Relaxed structures from a DFT study of an O vacancy holding one H in amorphous InGaZnO4 (cooled at 270 K/ps)

They can include metastable forms and reference structures, such as a clean host or a free molecule. Learned potentials proposed many of the starting structures, and made any amorphous part.

A periodic cell (Ga24HIn24O95Zn24, charge +1), relaxed in r2SCAN:
168
Lattice="13.0612 0 0 0 13.0612 0 0 0 13.0612" pbc="T T T"
In 4.119 8.987 0.007
In 2.181 12.218 0.053
Ga 1.229 2.556 0.239
O 2.121 4.238 0.173
O 9.54 6.056 0.249
O 10.658 13.027 0.367
Ga 6.538 3.939 0.489
In 7.607 7.037 0.506
O 10.778 10.05 0.491
O 12.522 1.871 0.574
O 3.623 10.882 0.648
Ga 11.755 11.564 0.626
O 8.55 8.888 0.825
In 11.462 6.093 1.017
O 5.84 8.397 1.116
O 7.734 12.116 1.216
In 6.936 10.201 1.596
O 5.154 4.08 1.681
O 7.885 3.806 1.757
O 11.854 7.91 1.826
Ga 11.484 0.988 1.903
In 5.652 13.059 1.951
O 1.675 2.67 2.131
In 3.15 4.343 2.111
O 2.169 12.659 2.086
O 11.382 4.414 2.171
O 3.458 8.361 2.299
In 10.056 9.088 2.274
O 12.07 12.251 2.378
Zn 9.628 3.585 2.514
O 4.328 1.47 2.616
O 9.798 1.538 2.577
O 6.964 6.61 2.576
O 1.143 10.164 2.576
Zn 8.578 13.052 2.632
O 1.402 5.381 2.73
Ga 5.194 7.554 2.692
In 3.357 10.479 2.714
O 5.385 11.135 2.708
Ga 2.561 1.227 2.819
Ga 12.969 8.889 2.898
Zn 6.65 4.738 2.956
In 0.053 3.773 3.119
O 8.24 9.964 3.311
O 4.229 6.087 3.38
O 6.914 0.657 3.507
O 12.286 1.795 3.488
In 0.804 11.993 3.537
In 2.312 7.011 3.681
O 11.507 9.712 3.822
O 9.587 7.688 3.902
Zn 7.731 7.953 3.882
Zn 4.889 2.489 4.175
O 5.879 8.469 4.171
O 0.593 7.909 4.253
O 1.695 0.834 4.411
O 3.286 3.648 4.363
Zn 11.072 11.533 4.446
O 9.403 12.468 4.375
O 9.645 3.609 4.634
O 2.756 11.34 4.629
O 6.191 4.001 4.682
In 9.772 1.461 4.757
H 3.214 8.757 4.946
Ga 13.028 1.473 5.238
Ga 10.536 8.596 5.166
In 8.13 10.846 5.223
O 12.636 12.484 5.197
Ga 6.535 0.545 5.308
O 0.056 3.578 5.255
In 4.565 5.229 5.301
O 4.782 1.078 5.54
Zn 7.928 3.701 5.593
O 2.458 6.016 5.685
O 7.943 1.667 5.921
Zn 11.192 3.805 5.911
Ga 5.605 8.738 5.949
O 10.012 10.221 5.914
In 2.965 0.131 6.035
Zn 0.069 8.271 6.038
Ga 2.845 10.057 6.015
In 2.021 3.828 6.095
O 11.302 1.708 6.196
O 11.45 7.397 6.166
O 6.761 12.016 6.209
O 7.394 9.042 6.348
O 4.925 7.092 6.565
O 1.494 1.652 6.737
O 4.574 10.042 6.74
Ga 3.019 7.213 6.949
O 1.795 8.596 6.92
Zn 13.057 11.714 6.909
O 4.083 4.208 7.108
O 1.924 11.44 7.098
O 12.41 9.817 7.241
O 7.682 4.517 7.318
O 10.664 4.679 7.557
Zn 5.553 11.478 7.697
Zn 5.92 3.937 7.823
Zn 10.801 6.685 7.794
Zn 10.61 10.756 7.768
Zn 7.906 1.374 7.908
O 4.005 12.854 8.004
O 1.367 4.129 8.119
Ga 8.04 8.72 8.068
O 6.166 2.071 8.218
O 11.794 12.322 8.226
In 10.917 1.197 8.306
O 9.055 7.233 8.37
O 9.107 13.028 8.379
Ga 1.219 2.134 8.549
Ga 9.067 4.357 8.517
O 12.471 2.535 8.743
Zn 12.454 4.441 8.717
O 3.354 6.785 8.678
Zn 5.383 6.849 8.651
In 0.695 9.358 8.698
O 9.034 10.128 8.66
Ga 4.645 1.351 8.802
O 9.273 2.546 8.919
In 3.197 4.644 9.135
O 6.459 8.377 9.064
In 2.486 11.715 9.188
O 3.151 2.455 9.307
O 11.963 6.188 9.338
O 5.386 5.044 9.426
O 2.665 9.567 9.381
O 1.353 0.525 9.539
O 6.214 11.471 9.513
In 8.272 11.738 9.776
O 0.521 11.003 10.103
Zn 12.659 12.697 10.052
O 8.626 5.085 10.229
Zn 8.993 7.071 10.297
In 2.75 7.731 10.512
O 0.272 8.392 10.528
O 4.976 0.901 10.565
O 11.326 0.877 10.678
Zn 9.341 1.762 10.745
O 2.127 5.685 10.685
Zn 6.662 4.795 10.805
Zn 2.838 1.175 10.883
Ga 12.042 7.131 10.897
Ga 6.254 8.726 10.904
O 3.1 12.064 11.152
O 8.002 0.465 11.257
O 4.687 7.806 11.337
O 10.481 8.016 11.254
In 5.148 11.859 11.352
O 7.862 8.065 11.53
O 9.03 10.928 11.534
O 0.332 3.222 11.596
Ga 0.828 9.893 11.607
Ga 6.382 1.304 11.725
Ga 11.837 2.199 11.902
O 6.707 3.047 11.938
O 10.188 3.005 11.95
Ga 1.043 4.943 11.929
Zn 9.392 4.674 12.054
O 5.893 10.114 12.095
Ga 9.496 9.303 12.228
O 12.631 6.042 12.306
O 2.174 8.826 12.251
O 6.704 5.509 12.585
O 2.244 1.187 12.666
O 0.308 11.237 12.795
Zn 8.938 12.437 12.761
O 5.569 0.203 12.953

A periodic cell (Ga24HIn24O95Zn24, charge +1), relaxed in HSE06:
168
Lattice="13.0612 0 0 0 13.0612 0 0 0 13.0612" pbc="T T T"
In 2.173 12.218 0.047
Ga 1.223 2.56 0.232
O 2.116 4.241 0.171
O 9.542 6.052 0.256
O 10.663 13.008 0.382
Ga 6.536 3.942 0.5
In 7.608 7.042 0.509
O 10.768 10.045 0.512
O 12.516 1.877 0.574
Ga 11.76 11.549 0.638
O 3.569 10.859 0.664
O 8.544 8.884 0.844
In 11.458 6.093 1.011
O 5.824 8.434 1.125
O 7.737 12.089 1.235
O 5.136 4.089 1.669
In 6.944 10.195 1.671
O 7.873 3.809 1.773
O 11.852 7.895 1.837
Ga 11.492 0.981 1.903
In 5.641 13.051 1.945
O 1.683 2.677 2.122
In 3.145 4.344 2.097
O 2.137 12.675 2.068
O 11.393 4.43 2.177
O 3.446 8.354 2.338
In 10.058 9.063 2.279
O 12.072 12.244 2.387
Zn 9.629 3.583 2.525
O 4.323 1.457 2.613
O 9.814 1.533 2.595
O 6.949 6.624 2.56
O 1.129 10.164 2.59
Zn 8.574 13.058 2.638
O 1.416 5.37 2.734
Ga 5.184 7.569 2.697
In 3.342 10.455 2.716
O 5.358 11.14 2.69
Ga 2.554 1.227 2.806
Ga 12.964 8.882 2.904
Zn 6.621 4.751 2.951
In 0.058 3.773 3.111
O 8.254 9.954 3.34
O 4.235 6.089 3.389
O 6.902 0.644 3.494
O 12.317 1.796 3.469
In 0.816 11.994 3.533
In 2.313 6.995 3.682
O 11.497 9.701 3.817
O 9.59 7.683 3.909
Zn 7.732 7.932 3.887
Zn 4.868 2.482 4.181
O 0.607 7.91 4.25
O 5.886 8.473 4.172
O 1.709 0.825 4.406
O 3.28 3.651 4.371
Zn 11.084 11.541 4.408
O 9.408 12.468 4.383
O 9.637 3.595 4.641
O 2.755 11.323 4.624
O 6.178 4.011 4.681
In 9.762 1.456 4.766
H 3.237 8.733 4.991
Ga 13.034 1.472 5.218
O 0.06 3.578 5.24
Ga 10.538 8.596 5.165
In 8.155 10.84 5.241
O 12.65 12.481 5.184
Ga 6.535 0.53 5.292
In 4.553 5.226 5.297
O 4.782 1.053 5.529
Zn 7.912 3.695 5.591
O 2.458 6.02 5.684
O 7.936 1.655 5.912
Zn 11.19 3.801 5.905
Ga 5.606 8.743 5.946
O 10.021 10.213 5.918
In 2.965 0.133 6.032
Zn 0.083 8.267 6.039
Ga 2.855 10.065 6.029
In 2.014 3.837 6.086
O 11.303 1.701 6.178
O 11.456 7.418 6.178
O 6.776 12.009 6.191
O 7.392 9.043 6.355
O 4.926 7.097 6.557
O 1.504 1.658 6.718
O 4.585 10.05 6.741
Ga 3.025 7.226 6.934
O 1.798 8.604 6.931
Zn 0 11.717 6.902
O 4.084 4.225 7.101
O 1.936 11.454 7.098
O 7.684 4.503 7.323
O 12.428 9.823 7.259
O 10.666 4.681 7.555
Zn 5.562 11.496 7.686
Zn 5.915 3.929 7.834
Zn 10.802 6.683 7.798
Zn 10.626 10.742 7.772
Zn 7.913 1.386 7.907
O 4.001 12.861 8.009
O 1.374 4.126 8.104
Ga 8.04 8.727 8.071
O 6.16 2.063 8.217
O 11.796 12.334 8.217
In 10.926 1.201 8.294
O 9.066 7.254 8.38
O 9.115 13.053 8.421
Ga 1.229 2.133 8.527
Ga 9.069 4.356 8.518
Zn 5.379 6.841 8.626
O 12.483 2.527 8.72
Zn 12.457 4.439 8.715
O 3.348 6.786 8.665
In 0.704 9.366 8.708
O 9.027 10.144 8.651
Ga 4.643 1.352 8.811
O 9.292 2.552 8.91
In 3.192 4.65 9.12
O 6.465 8.363 9.066
In 2.487 11.719 9.189
O 3.154 2.466 9.3
O 5.376 5.043 9.426
O 11.952 6.181 9.356
O 2.661 9.569 9.389
O 1.368 0.531 9.522
O 6.237 11.529 9.498
In 8.285 11.741 9.783
Zn 12.672 12.713 10.033
O 0.539 11.014 10.102
O 8.616 5.087 10.223
Zn 8.988 7.076 10.304
In 2.771 7.723 10.504
O 0.246 8.415 10.525
O 4.976 0.918 10.576
O 11.344 0.893 10.681
Zn 9.366 1.745 10.733
O 2.129 5.686 10.675
Zn 6.643 4.79 10.816
Zn 2.836 1.18 10.879
Ga 12.038 7.139 10.902
Ga 6.24 8.694 10.898
O 3.107 12.068 11.148
O 8.009 0.473 11.276
O 4.686 7.768 11.348
O 10.473 8.013 11.275
In 5.153 11.877 11.315
O 7.85 8.066 11.544
O 9.027 10.92 11.535
O 0.319 3.244 11.612
Ga 0.838 9.893 11.599
Ga 6.388 1.301 11.737
Ga 11.832 2.214 11.91
O 10.183 3.009 11.946
Ga 1.048 4.957 11.93
O 6.676 3.045 11.958
Zn 9.374 4.673 12.05
O 5.821 10.105 12.021
O 2.189 8.82 12.222
Ga 9.492 9.303 12.244
O 12.64 6.06 12.314
O 6.731 5.505 12.595
O 2.216 1.18 12.652
O 0.309 11.222 12.795
Zn 8.934 12.422 12.775
O 5.587 0.178 12.949
In 4.13 9.012 13.038
